Relaxed structures from a DFT study of interstitial H near the interface of amorphous Al2O3 on amorphous InGa3Zn2O8

They can include metastable forms and reference structures, such as a clean host or a free molecule. Learned potentials proposed many of the starting structures, and made any amorphous part.

A periodic cell (Al52Ga30HIn10O158Zn20, charge +1), relaxed in r2SCAN:
271
Lattice="11 0 0 0 11 0 0 0 25.3497" pbc="T T T"
Ga 8.359 3.844 0.202
O 7.853 9.359 0.228
O 0.274 9.876 0.278
In 2.526 3.892 0.416
Zn 7.539 0.311 0.701
Zn 3.598 0.663 0.674
O 5.637 7.184 0.781
Ga 9.574 9.068 0.918
Ga 5.557 5.228 0.96
Ga 3.411 7.313 1.017
O 5.797 3.189 1.209
O 3.694 5.448 1.175
O 8.921 5.402 1.163
In 10.948 6.16 1.222
O 1.493 7.69 1.201
O 9.015 2.757 1.571
O 0.384 0.959 1.741
O 2.995 2.287 1.676
Zn 10.964 2.844 1.667
O 3.275 10.101 1.74
Zn 1.433 9.656 1.894
O 8.971 10.525 2.133
O 6.276 0.357 2.196
O 0.75 4.463 2.336
O 9.844 7.761 2.32
Ga 6.042 2.102 2.624
Zn 8.268 6.396 2.725
O 6.01 5.499 2.82
O 3.9 7.805 2.792
Ga 10.3 0.346 3.109
Zn 8.735 3.661 3.192
O 7.251 7.974 3.173
Ga 5.597 7.284 3.321
Ga 2.813 2.006 3.452
Ga 3.824 9.868 3.46
In 7.27 9.996 3.47
O 0.348 9.785 3.587
O 7.297 2.487 3.936
O 4.647 2.557 3.875
Zn 4.738 4.586 3.881
O 0.94 6.718 3.935
Ga 10.66 8.034 3.972
O 2.835 0.349 4.147
Ga 1.232 4.82 4.08
O 8.82 5.218 4.237
O 10.031 1.8 4.251
Zn 2.792 7.133 4.367
O 5.393 9.782 4.406
O 1.731 2.941 4.568
O 3.092 5.191 4.688
O 8.622 10.655 4.946
O 2.917 8.927 5.052
Zn 1.545 10.337 5.101
Ga 8.329 1.502 5.167
O 5.099 7.245 5.169
Ga 5.514 2.491 5.555
O 5.966 4.3 5.632
O 9.96 7.939 5.653
Zn 10.828 2.803 5.785
O 0.525 4.671 5.85
Ga 4.579 8.885 5.982
O 6.667 1.186 6.11
In 7.949 4.859 6.085
Zn 4.949 5.878 6.429
O 8.813 2.821 6.45
In 2.49 3.904 6.498
Zn 10.747 6.312 6.59
O 0.466 10.267 6.648
O 4.087 2.492 6.739
In 9.107 9.579 6.713
O 4.506 10.485 6.997
O 7.056 9.208 7.228
O 1.078 2.401 7.395
Ga 6.286 10.855 7.355
O 9.284 5.456 7.545
O 1.342 7.038 7.459
Zn 1.548 0.513 7.701
O 3.713 5.136 7.738
O 6.403 6.096 7.747
Ga 0.824 8.722 7.741
O 4.155 8.104 7.825
O 8.861 0.276 8.111
In 8.026 2.268 8.444
Ga 4.436 1.962 8.456
H 9.741 4.196 8.462
O 10.096 8.766 8.453
O 6.125 1.206 8.686
Zn 2.868 6.719 8.73
Ga 3.82 9.858 8.698
In 6.083 7.939 8.81
O 1.954 9.666 8.797
O 3.155 0.779 8.915
Ga 5.337 4.849 8.946
Ga 0.499 2.739 9.146
O 9.794 3.419 9.121
O 7.035 4.002 9.067
Zn 8.104 5.659 9.051
O 4.457 3.311 9.691
O 5.443 9.787 9.665
Ga 9.578 0.046 9.818
O 0.222 0.981 9.774
O 1.623 4.014 9.833
O 7.751 7.413 9.919
O 4.812 6.342 9.979
Ga 9.506 8.002 9.995
Zn 1.883 0.103 10.365
Zn 6.257 0.353 10.543
O 8.237 1.215 10.511
O 9.89 6.33 10.586
O 1.962 6.973 10.556
Ga 3.061 3.385 10.875
O 9.771 9.591 11.002
In 0.631 5.431 11.164
O 2.965 9.803 11.242
O 2.436 1.766 11.513
In 9.136 2.602 11.813
Zn 8.062 6.317 11.822
Ga 4.55 6.361 11.811
Ga 2.201 8.277 11.859
O 10.96 3.551 12.032
O 5.306 1.043 12.066
O 3.584 4.702 12.062
O 8.159 4.428 12.176
O 6.201 6.901 12.394
Zn 3.68 0.127 12.489
O 10.29 1.03 12.841
Ga 1.071 1.512 12.793
O 3.548 7.502 12.926
Ga 9.903 9.187 12.873
O 8.561 7.907 12.968
O 0.651 8.364 12.986
O 0.641 5.668 13.275
Ga 6.173 1.851 13.437
O 1.986 0.027 13.475
Ga 6.788 8.261 13.545
O 8.02 2.081 13.665
O 5.985 3.661 13.716
Al 0.161 4.082 13.85
Zn 4.108 4.125 13.786
O 6.597 10.057 13.781
Al 7.805 4.093 13.874
O 1.37 2.789 14.013
Al 0.713 7.087 14.265
O 9.743 10.039 14.489
Ga 9.458 0.936 14.634
O 9.534 4.006 14.586
O 7.516 5.626 14.802
Al 3.777 7.523 14.785
O 4.227 5.724 14.997
O 5.521 1.355 15.14
O 5.796 7.631 15.08
O 3.43 9.318 15.076
Al 2.056 10.476 15.13
O 2.126 6.84 15.231
O 10.365 7.291 15.348
Al 6.502 10.848 15.329
O 3.318 3.447 15.512
Al 5.892 5.813 15.634
Al 8.8 6.51 15.745
Al 1.524 2.528 15.801
O 0.851 4.319 15.816
Al 2.552 5.164 15.84
O 8.088 0.377 15.94
O 10.583 1.916 15.892
O 2.343 0.965 16.023
Al 10.001 9.001 15.994
O 0.745 9.652 16.032
O 8.303 8.23 16.091
Al 4.828 2.716 16.173
Al 9.86 3.576 16.381
O 5.857 4.147 16.487
O 5.787 9.809 16.529
Al 6.64 8.227 16.749
Al 4.122 9.361 16.73
O 9.053 5.193 16.932
O 8.159 2.885 16.955
O 4.119 7.65 17.013
O 6.748 6.39 17.182
Al 7.379 4.436 17.371
Al 8.046 1.228 17.495
O 2.651 5.319 17.586
O 2.98 10.214 17.64
O 4.394 1.97 17.668
O 1.642 2.592 17.748
Al 1.235 9.638 17.763
Al 2.776 1.043 17.904
Al 2.952 6.984 18.149
O 10.273 9.135 18.077
O 10.421 3.487 18.186
O 1.493 7.973 18.234
O 6.618 0.633 18.339
Al 1.298 4.349 18.354
O 9.457 0.833 18.486
Al 0.022 1.818 18.519
O 6.948 8.556 18.474
O 1.001 0.23 18.563
O 0.225 5.743 18.592
Al 7.348 6.852 18.942
Al 9.565 5.072 18.951
Al 10.853 7.449 18.954
O 7.609 4.795 19.089
O 9.097 6.882 19.078
Al 5.221 1.575 19.216
Al 9.546 10.258 19.338
Al 6.47 10.079 19.388
O 3.484 0.953 19.668
O 4.821 9.361 19.658
O 3.553 6.802 19.777
O 6.053 2.925 20.133
O 1.995 4.247 20.067
O 6.056 6.453 20.096
O 0.575 1.909 20.234
O 8.055 10.096 20.233
Al 1.09 0.16 20.465
Al 6.24 4.712 20.527
O 5.798 0.474 20.63
Al 5 7.841 20.644
O 2.208 9.749 20.59
O 9.883 4.704 20.672
O 0.281 7.507 20.677
Al 3.883 10.491 20.675
Al 3.038 5.503 20.83
O 10.546 10.322 20.756
Al 1.408 3.032 21.242
O 4.466 4.617 21.406
Al 6.658 1.827 21.482
Al 0.135 5.833 21.535
Al 1.825 8.155 21.532
O 6.342 8.585 21.63
O 1.889 6.251 21.932
O 3.683 8.184 21.895
Al 7.703 9.572 21.895
O 8.34 2.341 21.967
O 7.278 4.881 22.033
Al 8.964 4.211 22.139
O 1.099 0.409 22.266
O 2.782 2.444 22.253
O 0.513 3.98 22.391
O 4.011 10.925 22.488
Al 10.723 10.174 22.579
Al 4.219 3.394 22.665
O 9.195 9.053 22.714
O 5.71 2.459 22.849
O 9.866 6.027 22.767
O 7.197 0.093 22.864
Al 2.574 0.816 23.041
O 0.912 8.828 23.038
Al 6.655 5.76 23.449
Al 8.534 1.353 23.456
O 5.083 6.388 23.491
Al 9.32 7.467 23.541
Al 4.282 7.904 23.5
Al 5.467 10.794 23.534
O 10.036 0.47 23.874
O 9.335 3.748 23.931
Al 0.1 3.952 24.063
O 7.657 7.103 24.051
O 5.446 9.137 24.168
O 4.107 3.483 24.428
O 2.164 0.529 24.696
O 2.953 8.002 24.658
Al 5.76 2.598 24.766
O 6.695 4.563 24.822
Al 1.125 8.374 24.78
O 5.186 0.86 24.915
O 7.587 1.919 24.863
O 0.971 5.153 25.001
O 10.333 7.684 24.989
O 0.584 2.582 25.073
Al 6.643 8.181 25.072
Al 0.453 0.732 25.217

A periodic cell (Al52Ga30HIn10O158Zn20, charge +1), relaxed in r2SCAN:
271
Lattice="11 0 0 0 11 0 0 0 25.3497" pbc="T T T"
Ga 8.369 3.867 0.223
O 7.861 9.366 0.227
O 0.335 9.899 0.305
In 2.514 3.843 0.443
Zn 7.418 0.277 0.622
Zn 3.642 0.641 0.694
O 5.616 7.182 0.796
Ga 5.531 5.181 0.946
Ga 9.607 9.109 0.902
Ga 3.443 7.302 1.02
O 8.975 5.476 1.052
O 5.807 3.163 1.217
O 3.68 5.429 1.167
In 0.001 6.169 1.204
O 1.533 7.695 1.226
O 3.028 2.253 1.704
O 8.935 2.89 1.708
O 0.39 0.989 1.771
Zn 10.883 2.86 1.759
O 3.337 10.077 1.775
Zn 1.484 9.65 1.929
O 9.034 10.515 2.144
O 6.311 0.374 2.21
O 9.895 7.786 2.285
O 0.764 4.477 2.369
Zn 8.312 6.464 2.569
Ga 6.081 2.11 2.658
O 6.007 5.452 2.782
O 3.926 7.765 2.83
O 7.269 8.012 3.013
Ga 10.345 0.331 3.15
Ga 5.651 7.253 3.226
Zn 8.573 3.782 3.338
In 7.352 10.015 3.436
Ga 2.878 1.97 3.486
Ga 3.906 9.857 3.501
O 0.409 9.768 3.642
O 4.684 2.531 3.899
Zn 4.725 4.573 3.896
O 0.898 6.728 4.022
Ga 10.625 8.054 3.961
O 7.275 2.474 4.062
Ga 1.281 4.814 4.109
O 2.87 0.306 4.173
O 10.059 1.805 4.241
O 8.631 5.428 4.237
Zn 2.73 7.195 4.346
O 5.506 9.786 4.388
O 1.82 2.952 4.591
O 3.115 5.285 4.73
O 8.651 10.668 4.964
O 3.137 8.885 5.115
O 5.559 7.175 5.182
Zn 1.672 10.235 5.177
Ga 8.401 1.519 5.271
Ga 5.615 2.534 5.588
O 5.83 4.376 5.601
O 9.799 7.875 5.586
Zn 10.887 2.733 5.784
O 0.528 4.63 5.843
In 7.402 5.772 5.877
Ga 4.912 8.885 6.003
O 6.768 1.267 6.298
Zn 4.604 6 6.401
Zn 10.747 6.3 6.454
O 9.053 2.674 6.602
In 2.476 3.821 6.565
O 4.129 2.477 6.735
In 9.06 9.524 6.693
O 0.488 10.206 6.653
H 9.233 4.446 6.971
O 4.642 10.486 7.005
O 6.964 9.087 7.105
O 9.092 5.39 7.228
O 1.042 2.393 7.449
O 1.296 7.006 7.411
Ga 6.417 10.832 7.525
O 6.244 6.111 7.635
Zn 1.443 0.492 7.776
O 3.608 5.123 7.772
O 4.203 8.048 7.764
Ga 0.812 8.685 7.774
O 8.61 0.088 8.168
Ga 4.428 1.898 8.441
In 7.994 2.249 8.428
O 10.053 8.691 8.395
Ga 3.853 9.812 8.609
Zn 2.821 6.722 8.729
O 6.104 1.204 8.803
O 1.999 9.532 8.838
O 3.137 0.701 8.868
Ga 5.373 4.826 8.897
In 6.104 7.829 8.877
O 7.056 4.022 9.054
Ga 0.328 2.721 9.169
Zn 8.641 5.163 9.255
O 9.613 3.232 9.504
O 0.179 0.834 9.634
O 4.433 3.299 9.633
O 5.496 9.733 9.612
O 1.566 3.939 9.804
Ga 9.494 10.957 9.842
O 7.795 7.192 9.911
Ga 9.501 7.878 9.939
O 4.83 6.293 9.962
O 10.1 6.176 10.193
Zn 1.88 0.048 10.344
Zn 6.259 0.289 10.615
O 8.174 1.043 10.61
O 2.057 6.927 10.598
Ga 3.035 3.334 10.811
O 9.771 9.456 10.96
In 0.705 5.37 11.178
O 2.972 9.798 11.28
O 2.392 1.725 11.466
In 9.142 2.619 11.676
Zn 7.79 6.309 11.764
Ga 4.407 6.351 11.77
Ga 2.174 8.292 11.874
O 3.506 4.659 12.032
O 5.263 1.047 12.084
O 10.982 3.526 12.071
O 8.194 4.481 12.131
O 6.048 6.957 12.374
Zn 3.638 0.15 12.517
O 10.264 1.03 12.785
Ga 1.036 1.535 12.77
Ga 9.846 9.125 12.844
O 8.483 7.862 12.918
O 3.467 7.472 12.959
O 0.61 8.337 12.967
O 0.641 5.659 13.272
Ga 6.17 1.88 13.414
O 1.939 0.039 13.478
Ga 6.731 8.268 13.535
O 8.02 2.124 13.613
O 5.98 3.695 13.657
Zn 4.091 4.122 13.763
Al 7.826 4.102 13.826
O 6.576 10.064 13.766
Al 0.163 4.071 13.856
O 1.386 2.781 14.016
Al 0.709 7.076 14.26
O 9.713 10.027 14.437
Ga 9.442 0.946 14.57
O 9.531 4.03 14.583
O 7.502 5.628 14.773
Al 3.748 7.515 14.802
O 4.209 5.717 14.993
O 5.528 1.378 15.126
O 5.776 7.628 15.077
O 3.397 9.317 15.074
Al 2.026 10.482 15.125
O 2.1 6.832 15.259
O 10.344 7.296 15.315
Al 6.492 10.86 15.313
O 3.316 3.442 15.512
Al 5.883 5.803 15.614
Al 8.787 6.504 15.721
Al 1.519 2.518 15.798
O 0.846 4.309 15.819
Al 2.546 5.152 15.844
O 8.086 0.383 15.909
O 10.569 1.916 15.856
Al 9.977 9.007 15.949
O 2.339 0.958 16.032
O 0.71 9.665 16.032
O 8.29 8.229 16.08
Al 4.823 2.715 16.172
Al 9.853 3.575 16.369
O 5.858 4.143 16.471
O 5.773 9.816 16.511
Al 6.624 8.227 16.735
Al 4.106 9.37 16.719
O 9.046 5.197 16.923
O 8.158 2.884 16.953
O 4.106 7.656 17.003
O 6.738 6.388 17.169
Al 7.376 4.436 17.36
Al 8.053 1.223 17.475
O 2.65 5.314 17.592
O 2.968 10.209 17.649
O 4.396 1.966 17.669
O 1.636 2.587 17.752
Al 1.213 9.637 17.764
Al 2.774 1.039 17.908
Al 2.947 6.984 18.147
O 10.277 9.135 18.103
O 10.417 3.488 18.183
O 1.49 7.973 18.235
O 6.626 0.633 18.334
Al 1.295 4.348 18.357
O 9.457 0.833 18.483
Al 0.021 1.821 18.53
O 6.937 8.556 18.46
O 0.998 0.231 18.576
O 0.224 5.744 18.6
Al 9.562 5.074 18.949
Al 7.344 6.854 18.927
Al 10.848 7.454 18.957
O 7.604 4.796 19.082
O 9.091 6.882 19.077
Al 5.23 1.578 19.218
Al 9.554 10.264 19.348
Al 6.477 10.082 19.379
O 3.491 0.955 19.674
O 4.831 9.366 19.67
O 3.56 6.803 19.774
O 6.058 2.93 20.142
O 1.998 4.248 20.072
O 6.068 6.461 20.103
O 0.578 1.915 20.243
O 8.058 10.082 20.231
Al 1.095 0.166 20.474
Al 6.252 4.718 20.53
O 5.812 0.48 20.633
Al 5.009 7.845 20.649
O 2.212 9.754 20.601
O 9.883 4.715 20.675
O 0.278 7.517 20.683
Al 3.887 10.495 20.678
Al 3.043 5.505 20.829
O 10.544 10.342 20.775
Al 1.412 3.037 21.251
O 4.475 4.626 21.42
Al 6.671 1.831 21.487
Al 0.133 5.844 21.534
Al 1.829 8.159 21.535
O 6.341 8.591 21.657
O 1.888 6.252 21.929
O 3.689 8.175 21.9
Al 7.716 9.571 21.898
O 8.354 2.345 21.973
O 7.289 4.883 22.041
Al 8.979 4.21 22.147
O 1.115 0.422 22.278
O 2.792 2.458 22.262
O 0.502 3.968 22.402
O 4.021 10.931 22.497
Al 10.736 10.186 22.594
Al 4.232 3.402 22.68
O 9.207 9.056 22.724
O 9.878 6.027 22.785
O 7.219 0.097 22.871
O 5.721 2.456 22.861
Al 2.588 0.832 23.05
O 0.934 8.846 23.045
Al 8.565 1.371 23.47
Al 6.67 5.761 23.457
O 5.096 6.386 23.517
Al 4.294 7.902 23.502
Al 5.487 10.781 23.519
Al 9.334 7.472 23.555
O 10.059 0.475 23.897
O 9.34 3.739 23.946
Al 0.103 3.961 24.08
O 7.668 7.105 24.069
O 5.455 9.134 24.18
O 4.119 3.46 24.45
O 2.196 0.581 24.716
O 2.97 8.01 24.667
Al 5.783 2.588 24.774
O 6.699 4.56 24.831
Al 1.155 8.399 24.786
O 5.251 0.827 24.933
O 7.62 1.933 24.881
O 1.007 5.156 24.997
O 10.368 7.723 24.983
O 0.566 2.609 25.133
Al 6.646 8.175 25.086
Al 0.482 0.758 25.257

A periodic cell (Al52Ga30HIn10O158Zn20, charge -1), relaxed in r2SCAN:
271
Lattice="11 0 0 0 11 0 0 0 25.3497" pbc="T T T"
Ga 8.37 3.928 0.227
O 7.886 9.387 0.215
O 0.294 9.918 0.283
In 2.507 3.914 0.432
Zn 7.601 0.345 0.715
Zn 3.61 0.673 0.678
O 5.619 7.2 0.728
Ga 9.599 9.097 0.927
Ga 5.537 5.235 0.955
Ga 3.439 7.359 1.004
O 3.683 5.484 1.133
O 8.962 5.486 1.136
O 5.795 3.187 1.204
In 10.993 6.21 1.224
O 1.52 7.745 1.173
O 8.971 2.832 1.6
O 3.001 2.292 1.654
Zn 10.913 2.873 1.697
O 3.302 10.103 1.725
O 0.361 0.996 1.767
Zn 1.449 9.718 1.916
O 9.006 10.56 2.133
O 6.29 0.344 2.152
O 0.813 4.473 2.257
O 9.882 7.808 2.32
Ga 6.035 2.079 2.616
O 6.007 5.502 2.783
Zn 8.318 6.401 2.768
O 3.932 7.824 2.776
O 7.266 8.001 3.066
Ga 10.307 0.369 3.182
Zn 8.673 3.633 3.293
Ga 5.629 7.285 3.3
Ga 2.83 2.004 3.435
Ga 3.849 9.857 3.459
In 7.309 10.017 3.46
O 0.413 9.848 3.628
O 1.004 6.761 3.789
O 7.277 2.4 3.947
O 4.652 2.515 3.86
Zn 4.807 4.558 3.919
Ga 1.286 4.856 4.002
Ga 10.745 8.085 3.952
O 2.85 0.342 4.115
O 9.986 1.867 4.259
O 8.681 5.215 4.287
Zn 2.821 7.166 4.378
O 5.444 9.787 4.365
O 1.75 2.972 4.508
O 3.12 5.223 4.637
O 8.687 10.665 4.929
O 5.192 7.219 5.131
O 3.014 8.943 5.059
Zn 1.655 10.368 5.223
Ga 8.304 1.499 5.251
Ga 5.481 2.396 5.581
O 5.877 4.22 5.615
O 10.028 7.976 5.601
O 0.483 4.747 5.687
Zn 10.703 2.953 5.768
Ga 4.742 8.883 5.975
O 6.667 1.123 6.16
In 7.762 4.989 6.198
In 2.45 3.875 6.433
Zn 4.757 5.899 6.406
O 8.77 2.862 6.514
Zn 10.735 6.312 6.626
O 4.008 2.412 6.703
In 9.061 9.472 6.681
O 0.57 10.344 6.755
O 4.607 10.471 6.997
O 7.013 9.066 7.112
O 0.93 2.574 7.369
O 1.356 7.132 7.354
O 9.072 5.868 7.456
Ga 6.4 10.782 7.518
O 6.264 5.953 7.631
O 3.576 5.106 7.704
O 4.253 8.032 7.732
Ga 0.862 8.795 7.802
Zn 1.185 0.759 7.958
O 8.606 0.13 8.088
H 0.228 5.087 8.158
Ga 4.343 1.841 8.414
In 8.026 2.224 8.513
O 10.091 8.826 8.482
Ga 3.85 9.782 8.617
O 6.07 1.21 8.73
Zn 2.84 6.753 8.67
Ga 0.283 3.672 8.769
In 6.161 7.764 8.766
O 3.049 0.645 8.852
Ga 5.387 4.779 8.921
O 2.105 9.277 9.025
O 7.089 3.992 9.102
Zn 8.68 5.2 9.236
O 9.653 3.233 9.513
O 5.545 9.723 9.544
O 4.427 3.25 9.602
O 0.188 0.594 9.678
Ga 9.521 10.861 9.778
O 1.667 4.05 9.94
O 4.851 6.271 9.928
O 7.786 7.184 9.937
Ga 9.496 7.86 9.934
O 10.112 6.224 10.411
Zn 1.844 10.913 10.361
O 8.201 1.026 10.548
Zn 6.273 0.28 10.56
O 2.265 6.901 10.729
Ga 3.072 3.305 10.837
O 9.64 9.407 11.021
In 0.799 5.434 11.275
O 3.047 9.822 11.366
O 2.46 1.706 11.516
In 9.226 2.612 11.603
Ga 4.319 6.38 11.708
Zn 7.769 6.267 11.754
Ga 2.227 8.333 11.946
O 5.326 1.049 12.069
O 0.006 3.564 12.11
O 8.2 4.436 12.141
O 3.567 4.635 12.053
O 6.005 6.927 12.359
Zn 3.65 0.239 12.52
O 10.286 1.059 12.798
Ga 1.056 1.557 12.754
Ga 9.807 9.053 12.856
O 3.48 7.474 13.041
O 8.469 7.768 13.017
O 0.62 8.322 12.995
Ga 6.213 1.863 13.412
O 0.733 5.644 13.371
O 1.941 0.057 13.503
Ga 6.697 8.223 13.512
O 8.053 2.108 13.637
O 6.008 3.667 13.716
Zn 4.132 4.136 13.775
Al 7.854 4.068 13.832
O 6.583 10.021 13.773
Al 0.167 4.059 13.856
O 1.372 2.773 14.056
Al 0.754 7.088 14.31
O 9.711 10.01 14.428
Ga 9.458 0.942 14.555
O 9.556 4.043 14.614
O 7.509 5.589 14.8
Al 3.768 7.509 14.852
O 4.213 5.702 15.04
O 5.541 1.35 15.124
O 5.783 7.604 15.096
O 3.398 9.317 15.116
Al 2.029 10.482 15.131
O 2.12 6.839 15.344
O 10.364 7.293 15.339
Al 6.506 10.833 15.306
O 3.328 3.426 15.523
Al 5.894 5.777 15.627
Al 8.803 6.491 15.704
Al 1.522 2.504 15.822
O 8.098 0.361 15.913
O 10.571 1.903 15.889
O 0.866 4.29 15.92
Al 2.567 5.135 15.87
Al 9.972 9.005 15.941
O 0.706 9.668 16.041
O 2.343 0.946 16.058
O 8.3 8.208 16.101
Al 4.837 2.693 16.164
Al 9.871 3.573 16.386
O 5.859 4.122 16.5
O 5.784 9.806 16.52
Al 6.625 8.21 16.736
Al 4.114 9.38 16.748
O 9.053 5.198 16.938
O 8.169 2.88 16.959
O 4.13 7.665 17.032
O 6.732 6.372 17.186
Al 7.385 4.431 17.365
Al 8.059 1.215 17.467
O 2.678 5.306 17.619
O 4.402 1.946 17.666
O 2.969 10.204 17.682
O 1.643 2.571 17.779
Al 1.212 9.636 17.77
Al 2.777 1.034 17.921
Al 2.949 6.985 18.146
O 10.28 9.132 18.118
O 10.418 3.485 18.201
O 1.491 7.971 18.235
O 6.633 0.628 18.332
Al 1.283 4.348 18.324
O 9.456 0.832 18.488
Al 0.021 1.817 18.53
O 6.938 8.549 18.464
O 0.989 0.225 18.585
O 0.219 5.75 18.587
Al 9.561 5.077 18.947
Al 7.343 6.847 18.929
Al 10.845 7.455 18.954
O 7.608 4.79 19.089
O 9.089 6.883 19.091
Al 5.234 1.571 19.214
Al 9.554 10.265 19.349
Al 6.477 10.076 19.376
O 3.49 0.958 19.682
O 4.826 9.368 19.659
O 3.551 6.816 19.78
O 6.06 2.925 20.131
O 1.974 4.258 20.065
O 6.055 6.454 20.09
O 0.567 1.914 20.248
O 8.057 10.089 20.228
Al 1.087 0.168 20.476
Al 6.243 4.714 20.523
O 5.811 0.478 20.625
Al 5.003 7.843 20.64
O 2.201 9.757 20.594
O 9.88 4.718 20.673
O 0.282 7.517 20.677
Al 3.879 10.488 20.679
Al 3.032 5.505 20.815
O 10.538 10.345 20.778
Al 1.4 3.046 21.244
O 4.461 4.614 21.385
Al 6.664 1.831 21.485
Al 0.135 5.846 21.533
Al 1.827 8.164 21.533
O 6.349 8.586 21.623
O 1.893 6.26 21.927
O 3.689 8.211 21.889
Al 7.704 9.58 21.893
O 8.346 2.357 21.969
O 7.28 4.894 22.032
Al 8.966 4.226 22.142
O 1.109 0.423 22.273
O 2.78 2.466 22.257
O 0.497 3.987 22.393
O 4.013 10.942 22.486
Al 10.725 10.197 22.594
Al 4.221 3.414 22.669
O 9.195 9.072 22.718
O 7.2 0.114 22.847
O 5.714 2.479 22.844
O 9.868 6.052 22.764
Al 2.581 0.84 23.049
O 0.918 8.85 23.035
Al 6.662 5.781 23.447
O 5.085 6.396 23.43
Al 8.536 1.373 23.461
Al 4.306 7.922 23.487
Al 5.473 10.814 23.53
Al 9.331 7.489 23.551
O 10.038 0.491 23.876
O 9.325 3.782 23.939
O 7.663 7.125 24.048
Al 0.092 3.981 24.071
O 5.475 9.155 24.151
O 4.109 3.507 24.429
O 2.976 8.041 24.635
O 2.162 0.569 24.701
Al 5.764 2.609 24.772
O 6.698 4.592 24.828
Al 1.148 8.417 24.781
O 5.17 0.883 24.892
O 7.59 1.926 24.861
O 0.978 5.192 24.971
O 10.354 7.726 24.981
O 0.559 2.612 25.088
Al 6.666 8.211 25.082
Al 0.457 0.769 25.245
